Relaxed crystal structures

CsGdS2 (P63/mmc), relaxed in r2SCAN+rVV10:
{"group": "P6_3/mmc", "cell": {"a": 4.105, "c": 16.016}, "sites": [["Cs", "2c", "1/3", "2/3", 0.25], ["Gd", "2a", 0, 0, 0], ["S", "4f", "1/3", "2/3", 0.5924]]}

KNdO2 (P63/mmc), relaxed in r2SCAN+rVV10:
{"group": "P6_3/mmc", "cell": {"a": 3.604, "c": 12.48}, "sites": [["K", "2c", "1/3", "2/3", 0.25], ["Nd", "2a", 0, 0, 0], ["O", "4f", "1/3", "2/3", 0.597]]}

RbScS2 (P63/mmc), relaxed in r2SCAN+rVV10:
{"group": "P6_3/mmc", "cell": {"a": 3.828, "c": 15.094}, "sites": [["Rb", "2c", "1/3", "2/3", 0.25], ["Sc", "2a", 0, 0, 0], ["S", "4f", "1/3", "2/3", 0.5924]]}

CsTbO2 (P63/mmc), relaxed in r2SCAN+rVV10:
{"group": "P6_3/mmc", "cell": {"a": 3.536, "c": 13.585}, "sites": [["Cs", "2c", "1/3", "2/3", 0.25], ["Tb", "2a", 0, 0, 0], ["O", "4f", "1/3", "2/3", 0.5832]]}

KSmO2 (P63/mmc), relaxed in r2SCAN+rVV10:
{"group": "P6_3/mmc", "cell": {"a": 3.539, "c": 12.427}, "sites": [["K", "2c", "1/3", "2/3", 0.25], ["Sm", "2a", 0, 0, 0], ["O", "4f", "1/3", "2/3", 0.5957]]}

KSmO2 (R-3m), relaxed in r2SCAN+rVV10:
{"group": "R-3m", "cell": {"a": 3.546, "c": 18.55}, "sites": [["K", "3a", 0, 0, 0], ["Sm", "3b", 0, 0, 0.5], ["O", "6c", 0, 0, 0.2306]]}

KSmO2 (I41/amd), relaxed in r2SCAN+rVV10:
{"group": "I4_1/amd", "origin": 1, "cell": {"a": 4.945, "c": 10.672}, "sites": [["Sm", "4a", 0, 0, 0], ["K", "4b", 0, 0, 0.5], ["O", "8e", 0, 0, 0.2165]]}
